Relaxed point defects in Mg3TeSe2 (Cc)

Each is one defect in a periodic cell, named by the atoms that it adds and removes. Nearby atoms may have rearranged, and its site needn't be the most stable one. Unless it was free, the lattice is the bulk crystal's, which may come from another functional.

Cr in place of one Mg atom (CrMg23Se16Te8, charge +4, atomic moments summing to 3.1 μB), loosely relaxed in r2SCAN+rVV10:
48
Lattice="-6.1921 6.4696 7.0344 -6.1921 -6.4696 7.0344 8.7307 6.4696 7.0316" pbc="T T T"
Mg -1.261 -1.018 3.452
Mg -1.033 3.196 3.65
Se -2.34 1.122 4.402
Se 1.372 3.303 4.52
Mg -2.56 1.048 6.956
Mg -5.943 3.401 7.002
Mg 1.497 3.295 7.121
Mg 5.199 5.219 7.126
Cr -6.028 -1.228 7.164
Mg -2.161 5.065 7.301
Se -3.769 -1.14 7.904
Te 0.055 0.909 7.942
Se 7.607 5.369 7.907
Se -3.609 3.106 8.009
Se 3.932 3.151 7.97
Se 0.252 5.332 8.051
Mg 0.232 9.588 10.519
Mg -3.84 -1.017 10.578
Mg 4.028 3.048 10.551
Mg -3.495 3.096 10.592
Mg -0.013 5.458 10.593
Mg 0.25 1.388 10.743
Mg 3.976 7.786 10.673
Mg -7.215 1.25 10.775
Mg -3.445 7.778 10.765
Te -1.128 -0.989 11.233
Te -4.812 5.443 11.369
Se -4.817 1.118 11.529
Se 2.644 1.118 11.479
Se -8.528 3.327 11.456
Se -1.106 3.362 11.515
Se -1.039 7.602 11.509
Se 2.599 9.756 11.485
Te -8.619 -0.997 11.561
Te 2.684 5.378 11.62
Mg 2.514 1.034 14.028
Mg -8.476 3.289 14.029
Mg -4.926 1.024 14.097
Mg -1.015 3.396 14.077
Mg -1.241 7.468 14.054
Mg -4.696 5.116 14.188
Te -9.773 0.94 14.933
Te 1.502 7.401 14.944
Te -2.264 1.07 14.95
Se -6.1 3.137 14.977
Se 1.505 3.338 15.007
Se -2.306 5.371 15.039
Mg -2.505 5.414 17.61

Cr in place of one Mg atom (CrMg23Se16Te8, charge +2, atomic moments summing to 2 μB), loosely relaxed in r2SCAN+rVV10:
48
Lattice="-6.1921 6.4696 7.0344 -6.1921 -6.4696 7.0344 8.7307 6.4696 7.0316" pbc="T T T"
Mg -1.184 -1.067 3.478
Mg -1.005 3.138 3.594
Se -2.32 1.069 4.397
Se 1.381 3.273 4.482
Mg -6.149 -5.436 7.011
Mg -2.454 1.132 6.961
Mg -5.95 3.432 7.023
Mg 1.463 3.344 7.071
Mg 5.162 5.24 7.147
Cr -5.999 -1.209 7.156
Mg -2.244 5.244 7.229
Se -3.731 -1.079 7.878
Te 0.114 1.082 7.947
Se 7.6 5.397 7.935
Se -3.591 3.173 7.98
Se 3.895 3.172 8.012
Se 0.209 5.395 8.017
Mg 0.191 9.579 10.533
Mg -3.762 -1.071 10.59
Mg 3.997 3 10.575
Mg -3.487 3.098 10.569
Mg -0.048 5.409 10.568
Mg 0.178 1.201 10.692
Mg -3.501 7.686 10.717
Mg 3.988 7.796 10.714
Mg -7.219 1.158 10.775
Te -1.142 -1.117 11.427
Se -8.521 3.274 11.411
Te -8.572 -1.122 11.497
Se -4.796 1.081 11.499
Se 2.611 1.071 11.491
Se -1.079 3.281 11.511
Te -4.789 5.356 11.46
Se -1.062 7.552 11.513
Se 2.586 9.757 11.505
Te 2.677 5.368 11.608
Mg -8.451 3.297 13.99
Mg -4.919 1.079 14.084
Mg -1.058 3.415 14.066
Mg -1.278 7.499 14.056
Mg -4.763 5.237 14.204
Se 1.503 3.356 14.948
Te 1.502 7.413 14.927
Te -9.765 1.109 14.997
Te -2.284 1.106 15.02
Se -6.084 3.184 14.99
Se -2.331 5.397 15.046
Mg -2.464 5.401 17.619

Cr in place of one Mg atom (CrMg23Se16Te8, atomic moments summing to 3.3 μB), loosely relaxed in r2SCAN+rVV10:
48
Lattice="-6.1921 6.4696 7.0344 -6.1921 -6.4696 7.0344 8.7307 6.4696 7.0316" pbc="T T T"
Mg -1.235 -1.069 3.507
Mg -1.038 3.087 3.496
Se -2.344 1.069 4.442
Se 1.364 3.296 4.449
Mg -6.185 -5.428 7.03
Mg -2.454 1.075 7.025
Mg -5.993 3.386 7.038
Mg 1.466 3.379 7.042
Cr -6.006 -1.244 7.229
Mg -2.262 5.247 7.187
Mg 5.169 5.247 7.187
Se -3.551 -1.074 7.932
Te 0.157 1.117 7.95
Se -3.584 3.186 7.966
Se 3.863 3.193 8.01
Se 0.17 5.396 8.003
Se 7.608 5.389 7.963
Mg -3.695 -1.067 10.521
Mg -3.507 3.092 10.552
Mg 3.952 3.097 10.601
Mg 0.009 5.407 10.588
Mg 0.224 9.568 10.552
Mg -7.237 1.208 10.653
Mg 0.209 1.219 10.704
Mg -3.523 7.694 10.702
Mg 3.936 7.696 10.744
Te -8.53 -1.117 11.461
Te -1.092 -1.114 11.468
Se -4.81 1.064 11.475
Se 2.648 1.062 11.485
Se -8.543 3.275 11.465
Se -1.108 3.278 11.502
Te -4.816 5.356 11.467
Se -1.091 7.557 11.498
Se 2.631 9.775 11.485
Te 2.627 5.36 11.571
Mg -4.93 1.058 14.06
Mg -8.451 3.362 14.057
Mg -1.017 3.362 14.091
Mg -1.202 7.547 14.082
Mg -4.746 5.249 14.22
Te 1.436 7.573 14.918
Te -9.763 1.105 14.983
Te -2.33 1.092 15.024
Se -6.046 3.175 15.001
Se 1.404 3.154 14.961
Se -2.308 5.4 15.003
Mg -2.417 5.408 17.579

Cr in place of one Mg atom (CrMg23Se16Te8, charge -2, atomic moments summing to 3.6 μB), loosely relaxed in r2SCAN+rVV10:
48
Lattice="-6.1921 6.4696 7.0344 -6.1921 -6.4696 7.0344 8.7307 6.4696 7.0316" pbc="T T T"
Mg -1.304 -1.046 3.508
Se -2.328 1.157 4.394
Se 1.388 3.247 4.498
Mg -2.415 1.079 6.975
Mg -6.007 3.369 7.034
Mg 1.501 3.351 7.059
Mg -2.308 5.258 7.201
Mg 5.179 5.257 7.166
Cr -5.946 -1.28 7.486
Se -3.425 -1.046 7.9
Te 0.171 1.119 7.981
Se -3.583 3.169 7.964
Se 3.888 3.199 8.004
Se 0.151 5.373 7.972
Se 7.614 5.394 7.957
Mg -3.934 -1.084 10.389
Mg -7.161 -3.267 10.456
Mg -3.501 3.082 10.549
Mg -7.215 1.188 10.625
Mg 3.936 3.15 10.596
Mg 0.147 5.41 10.575
Mg 0.209 9.566 10.563
Mg 0.165 1.19 10.741
Mg 3.91 7.631 10.731
Mg -3.506 7.664 10.757
Te -1.205 -1.131 11.44
Te -4.86 5.334 11.438
Te -8.556 -1.097 11.489
Se -4.804 1.09 11.52
Se 2.629 1.071 11.459
Se -8.541 3.254 11.452
Se -1.099 3.31 11.472
Se -1.061 7.519 11.487
Se 2.623 9.754 11.472
Te 2.678 5.344 11.641
Mg 2.543 1.058 14.045
Mg -8.424 3.391 14.031
Mg -4.931 1.054 14.091
Mg -1.006 3.358 14.064
Mg -1.192 7.549 14.077
Mg -4.747 5.261 14.196
Te 1.417 7.588 14.938
Te -9.752 1.139 15.015
Te -2.33 1.099 14.998
Se 1.353 3.099 14.96
Se -6.031 3.182 15.008
Se -2.309 5.392 15.009
Mg -2.428 5.402 17.605

Cr in place of one Mg atom (CrMg23Se16Te8, charge -1, atomic moments summing to 3.8 μB), relaxed in r2SCAN+rVV10:
48
Lattice="-6.1921 6.4696 7.0344 -6.1921 -6.4696 7.0344 8.7307 6.4696 7.0316" pbc="T T T"
Mg -1.257 -1.056 3.506
Mg -1.047 3.102 3.485
Se -2.356 1.082 4.446
Se 1.363 3.29 4.454
Mg -2.456 1.069 7.024
Mg -6.024 3.346 7.045
Mg 1.476 3.387 7.036
Mg -2.288 5.256 7.188
Mg 5.181 5.251 7.188
Cr -5.97 -1.285 7.339
Se -3.48 -1.053 7.964
Te 0.169 1.127 7.951
Se -3.593 3.187 7.964
Se 3.872 3.184 7.977
Se 0.152 5.395 7.975
Se 7.619 5.393 7.959
Mg -3.734 -1.066 10.487
Mg -3.509 3.087 10.547
Mg -7.256 1.232 10.649
Mg 3.931 3.135 10.578
Mg 0.085 5.399 10.571
Mg 0.224 9.565 10.561
Mg 0.21 1.214 10.711
Mg 3.911 7.634 10.725
Mg -3.518 7.695 10.702
Te -8.539 -1.104 11.472
Te -1.105 -1.116 11.47
Se -4.82 1.071 11.479
Se 2.654 1.062 11.475
Se -8.558 3.291 11.479
Se -1.106 3.288 11.482
Te -4.824 5.356 11.462
Se -1.082 7.536 11.484
Se 2.638 9.757 11.478
Te 2.644 5.343 11.554
Mg -4.93 1.056 14.056
Mg 2.529 1.079 14.063
Mg -8.461 3.395 14.066
Mg -0.99 3.367 14.079
Mg -1.156 7.543 14.08
Mg -4.744 5.251 14.22
Te -9.767 1.12 14.984
Te -2.331 1.103 14.991
Se 1.363 3.114 15.012
Se -6.041 3.173 15.004
Se -2.307 5.4 14.993
Te 1.435 7.567 14.965
Mg -2.419 5.398 17.576

Cr in place of one Mg atom (CrMg23Se16Te8, charge +1, atomic moments summing to 2.7 μB), loosely relaxed in r2SCAN+rVV10:
48
Lattice="-6.1921 6.4696 7.0344 -6.1921 -6.4696 7.0344 8.7307 6.4696 7.0316" pbc="T T T"
Mg -1.215 -1.068 3.496
Mg -1.019 3.091 3.535
Se -2.338 1.066 4.424
Se 1.374 3.28 4.462
Mg -6.162 -5.478 7
Mg -2.461 1.129 6.993
Mg -5.941 3.45 7.01
Mg 1.475 3.35 7.055
Mg 5.147 5.239 7.161
Mg -2.22 5.265 7.198
Cr -6.079 -1.247 7.271
Se -3.715 -1.01 7.89
Te 0.133 1.091 7.943
Se 7.588 5.382 7.949
Se -3.567 3.217 7.972
Se 3.893 3.16 8.015
Se 0.212 5.39 8.024
Mg 0.207 9.58 10.538
Mg -3.755 -1.059 10.55
Mg -3.493 3.103 10.56
Mg 3.959 3.061 10.6
Mg 0.004 5.398 10.597
Mg -7.219 1.198 10.712
Mg 0.193 1.2 10.692
Mg -3.504 7.686 10.711
Mg 3.95 7.733 10.746
Te -1.138 -1.117 11.436
Se -8.543 3.278 11.443
Te -8.528 -1.118 11.463
Se 2.634 1.049 11.47
Se -4.802 1.087 11.499
Se -1.089 3.269 11.505
Te -4.805 5.358 11.463
Se -1.064 7.552 11.501
Se 2.616 9.783 11.478
Te 2.661 5.373 11.645
Mg -8.502 3.368 14.03
Mg -4.944 1.081 14.082
Mg -1.037 3.338 14.077
Mg -1.193 7.512 14.066
Mg -4.742 5.24 14.212
Te 1.536 7.555 14.914
Te -9.762 1.108 14.987
Te -2.333 1.082 15.038
Se -6.099 3.199 14.99
Se 1.449 3.156 14.951
Se -2.291 5.384 14.999
Mg -2.416 5.404 17.571

Cr in place of one Mg atom (CrMg23Se16Te8, charge +2, atomic moments summing to 2 μB), relaxed in HSE06:
48
Lattice="-6.1921 6.4696 7.0344 -6.1921 -6.4696 7.0344 8.7307 6.4696 7.0316" pbc="T T T"
Mg -1.18 -1.069 3.479
Mg -1.007 3.146 3.598
Se -2.315 1.072 4.397
Se 1.38 3.271 4.485
Mg -6.144 -5.43 7.012
Mg -2.449 1.141 6.961
Mg -5.95 3.425 7.023
Mg 1.457 3.339 7.076
Mg 5.167 5.24 7.145
Cr -5.99 -1.227 7.162
Mg -2.246 5.249 7.224
Se -3.72 -1.071 7.883
Te 0.114 1.079 7.947
Se 7.608 5.399 7.934
Se -3.59 3.18 7.981
Se 3.895 3.172 8.014
Se 0.206 5.396 8.018
Mg 0.188 9.584 10.535
Mg -3.758 -1.072 10.596
Mg 3.995 3.007 10.581
Mg -3.495 3.105 10.571
Mg -0.052 5.407 10.571
Mg 0.178 1.199 10.688
Mg -3.508 7.682 10.71
Mg 3.994 7.802 10.712
Mg -7.216 1.149 10.768
Te -1.141 -1.112 11.427
Se -8.519 3.267 11.414
Te -8.573 -1.118 11.498
Se -4.794 1.08 11.502
Se 2.613 1.07 11.49
Se -1.084 3.277 11.508
Te -4.792 5.36 11.461
Se -1.067 7.554 11.507
Se 2.589 9.759 11.504
Te 2.672 5.384 11.614
Mg -8.459 3.291 13.995
Mg -4.914 1.08 14.089
Mg -1.066 3.409 14.064
Mg -1.276 7.498 14.051
Mg -4.767 5.241 14.201
Te 1.507 7.4 14.914
Te -9.765 1.103 14.996
Te -2.283 1.099 15.019
Se -6.088 3.187 14.99
Se 1.489 3.349 14.953
Se -2.333 5.398 15.04
Mg -2.458 5.401 17.615

Cr in place of one Mg atom (CrMg23Se16Te8, charge +1, atomic moments summing to 2.7 μB), relaxed in HSE06:
48
Lattice="-6.1921 6.4696 7.0344 -6.1921 -6.4696 7.0344 8.7307 6.4696 7.0316" pbc="T T T"
Mg -1.212 -1.07 3.498
Mg -1.024 3.097 3.531
Se -2.335 1.069 4.426
Se 1.37 3.281 4.461
Mg -6.159 -5.47 7.003
Mg -2.316 -3.101 7.003
Mg -2.454 1.136 6.994
Mg -5.946 3.438 7.013
Mg 1.47 3.348 7.057
Mg 5.152 5.237 7.16
Mg -2.228 5.27 7.193
Cr -6.061 -1.258 7.273
Se -3.706 -0.997 7.894
Te 0.135 1.09 7.942
Se 7.595 5.384 7.949
Se -3.569 3.219 7.972
Se 3.891 3.16 8.015
Se 0.204 5.39 8.022
Mg 0.204 9.584 10.541
Mg -3.747 -1.059 10.555
Mg -3.498 3.109 10.561
Mg 3.957 3.068 10.604
Mg 0.005 5.396 10.599
Mg -7.22 1.195 10.702
Mg 0.194 1.197 10.688
Mg -3.509 7.684 10.702
Mg 3.952 7.731 10.746
Te -1.134 -1.113 11.439
Te -8.527 -1.115 11.463
Se -4.803 1.086 11.498
Se 2.636 1.05 11.471
Se -8.543 3.275 11.45
Se -1.091 3.266 11.504
Te -4.805 5.363 11.461
Se -1.068 7.551 11.498
Se 2.617 9.78 11.479
Te 2.655 5.378 11.661
Mg -4.943 1.082 14.085
Mg -1.048 3.332 14.077
Mg -1.183 7.512 14.066
Mg -4.747 5.244 14.206
Se 1.433 3.154 14.947
Te 1.553 7.534 14.9
Te -9.763 1.109 14.984
Te -2.335 1.073 15.038
Se -6.101 3.202 14.991
Se -2.295 5.386 14.996
Mg -2.411 5.402 17.571

Cr in place of one Mg atom (CrMg23Se16Te8, atomic moments summing to 3.4 μB), relaxed in HSE06:
48
Lattice="-6.1921 6.4696 7.0344 -6.1921 -6.4696 7.0344 8.7307 6.4696 7.0316" pbc="T T T"
Mg -1.234 -1.072 3.512
Mg -1.044 3.091 3.499
Se -2.346 1.069 4.444
Se 1.362 3.294 4.449
Mg -6.181 -5.421 7.029
Mg -2.448 1.077 7.028
Mg -5.999 3.381 7.043
Mg 1.459 3.377 7.044
Cr -6.003 -1.247 7.213
Mg -2.268 5.25 7.181
Mg 5.172 5.249 7.188
Se -3.543 -1.068 7.945
Te 0.16 1.115 7.951
Se -3.587 3.186 7.967
Se 3.86 3.192 8.003
Se 0.162 5.399 7.996
Se 7.613 5.397 7.966
Mg -3.686 -1.069 10.531
Mg -3.511 3.096 10.556
Mg 3.947 3.108 10.596
Mg 0.017 5.404 10.583
Mg 0.222 9.571 10.558
Mg -7.24 1.211 10.65
Mg 0.21 1.218 10.701
Mg -3.524 7.692 10.695
Mg 3.932 7.682 10.737
Te -8.528 -1.112 11.459
Te -1.087 -1.109 11.471
Se -4.811 1.062 11.475
Se 2.652 1.064 11.482
Se -8.548 3.273 11.476
Se -1.107 3.278 11.499
Te -4.815 5.361 11.464
Se -1.09 7.551 11.494
Se 2.635 9.767 11.487
Te 2.618 5.357 11.574
Mg -4.924 1.06 14.063
Mg -8.456 3.362 14.067
Mg -1.021 3.356 14.089
Mg -1.194 7.549 14.08
Mg -4.747 5.251 14.216
Te 1.439 7.568 14.921
Te -9.764 1.104 14.98
Te -2.325 1.092 15.017
Se -6.048 3.176 15.003
Se 1.398 3.153 14.964
Se -2.307 5.401 14.999
Mg -2.414 5.404 17.579

Cr in place of one Mg atom (CrMg23Se16Te8, charge -1, atomic moments summing to 3.8 μB), relaxed in HSE06:
48
Lattice="-6.1921 6.4696 7.0344 -6.1921 -6.4696 7.0344 8.7307 6.4696 7.0316" pbc="T T T"
Mg -1.254 -1.06 3.511
Mg -1.051 3.102 3.486
Se -2.356 1.08 4.452
Se 1.361 3.289 4.455
Mg -2.275 -3.074 7.044
Mg -2.453 1.063 7.032
Mg 1.472 3.385 7.041
Mg -6.03 3.341 7.051
Mg -2.293 5.258 7.182
Mg 5.181 5.253 7.19
Cr -5.984 -1.284 7.306
Se -3.487 -1.053 7.971
Te 0.173 1.125 7.951
Se -3.594 3.187 7.966
Se 3.869 3.183 7.973
Se 0.145 5.397 7.97
Se 7.622 5.397 7.962
Mg -3.721 -1.069 10.493
Mg -7.256 1.231 10.644
Mg -3.512 3.091 10.552
Mg 3.93 3.145 10.578
Mg 0.09 5.398 10.568
Mg 0.223 9.569 10.566
Mg 0.212 1.213 10.707
Mg 3.914 7.631 10.715
Mg -3.518 7.694 10.697
Te -8.535 -1.102 11.468
Te -1.098 -1.111 11.474
Se -4.819 1.068 11.48
Se 2.658 1.064 11.476
Se -8.558 3.287 11.491
Se -1.104 3.287 11.482
Te -4.822 5.361 11.462
Te 2.638 5.353 11.54
Se -1.081 7.534 11.482
Se 2.641 9.752 11.48
Mg -4.923 1.056 14.061
Mg 2.53 1.083 14.066
Mg -0.991 3.362 14.081
Mg -1.152 7.545 14.08
Mg -4.746 5.253 14.217
Te -9.769 1.117 14.983
Te -2.326 1.104 14.983
Se 1.357 3.109 15.016
Se -6.041 3.174 15.005
Se -2.306 5.401 14.992
Te 1.431 7.564 14.962
Mg -2.415 5.396 17.577

Cr in place of one Mg atom (CrMg23Se16Te8, charge +4, atomic moments summing to 3.2 μB), relaxed in HSE06:
48
Lattice="-6.1921 6.4696 7.0344 -6.1921 -6.4696 7.0344 8.7307 6.4696 7.0316" pbc="T T T"
Mg -1.236 -1.016 3.444
Mg -1.039 3.21 3.677
Se -2.315 1.119 4.425
Se 1.375 3.299 4.544
Mg -2.561 1.015 6.965
Mg -5.958 3.39 7.001
Mg 5.183 5.249 7.095
Cr -6.035 -1.256 7.165
Mg 1.489 3.28 7.155
Mg -2.149 5 7.324
Se -3.771 -1.17 7.9
Se 7.586 5.365 7.89
Se -3.623 3.065 8
Se 3.928 3.163 7.955
Te 0.008 0.831 8.072
Se 0.252 5.312 8.072
Mg 4.032 3.085 10.546
Mg 0.267 9.599 10.459
Mg -3.822 -1.028 10.57
Mg -3.509 3.108 10.578
Mg -0.02 5.481 10.618
Mg 4.006 7.809 10.678
Mg -7.202 1.252 10.769
Mg 0.28 1.469 10.809
Mg -3.467 7.749 10.801
Te -1.08 -0.964 11.104
Se -8.522 3.33 11.445
Te -4.808 5.43 11.364
Se -4.8 1.101 11.512
Se 2.669 1.148 11.5
Se -1.041 7.648 11.488
Se 2.612 9.771 11.482
Te -8.64 -0.956 11.61
Se -1.128 3.398 11.55
Te 2.685 5.41 11.622
Mg 2.499 1.034 14.044
Mg -8.465 3.281 14.011
Mg -1.232 7.475 14.039
Mg -4.918 0.999 14.078
Mg -1.054 3.403 14.108
Mg -4.712 5.116 14.135
Te -9.751 0.906 14.846
Se -6.086 3.111 14.932
Te 1.503 7.38 14.936
Te -2.279 1.063 14.969
Se 1.476 3.321 15.033
Se -2.331 5.4 15.035
Mg -2.511 5.433 17.6

Cr in place of one Mg atom (CrMg23Se16Te8, charge -2, atomic moments summing to 3.6 μB), relaxed in HSE06:
48
Lattice="-6.1921 6.4696 7.0344 -6.1921 -6.4696 7.0344 8.7307 6.4696 7.0316" pbc="T T T"
Mg -1.302 -1.047 3.508
Se -2.332 1.147 4.404
Se 1.382 3.252 4.489
Mg -2.415 1.082 6.982
Mg -6.012 3.366 7.034
Mg 1.499 3.354 7.057
Mg -2.313 5.266 7.199
Mg 5.183 5.257 7.159
Cr -5.945 -1.285 7.495
Se -3.419 -1.044 7.908
Te 0.177 1.12 7.98
Se -3.586 3.175 7.964
Se 3.886 3.199 8
Se 0.145 5.374 7.97
Se 7.618 5.398 7.956
Mg -3.906 -1.082 10.398
Mg -7.174 -3.277 10.458
Mg -3.5 3.083 10.549
Mg -7.221 1.194 10.619
Mg 3.935 3.156 10.596
Mg 0.149 5.406 10.574
Mg 0.203 9.578 10.567
Mg 0.162 1.179 10.742
Mg 3.913 7.627 10.723
Mg -3.507 7.665 10.747
Te -1.2 -1.129 11.448
Te -4.857 5.337 11.44
Te -8.547 -1.094 11.48
Se -4.808 1.086 11.512
Se 2.629 1.075 11.461
Se -8.545 3.259 11.464
Se -1.096 3.304 11.472
Se -1.06 7.52 11.483
Se 2.624 9.749 11.47
Te 2.677 5.353 11.644
Mg 2.549 1.06 14.049
Mg -8.43 3.386 14.042
Mg -4.93 1.051 14.089
Mg -1.007 3.355 14.064
Mg -1.186 7.55 14.076
Mg -4.748 5.261 14.198
Te 1.421 7.584 14.937
Te -9.759 1.137 15.013
Te -2.33 1.097 14.99
Se 1.348 3.091 14.964
Se -6.03 3.18 15.009
Se -2.309 5.394 15.006
Mg -2.431 5.401 17.603
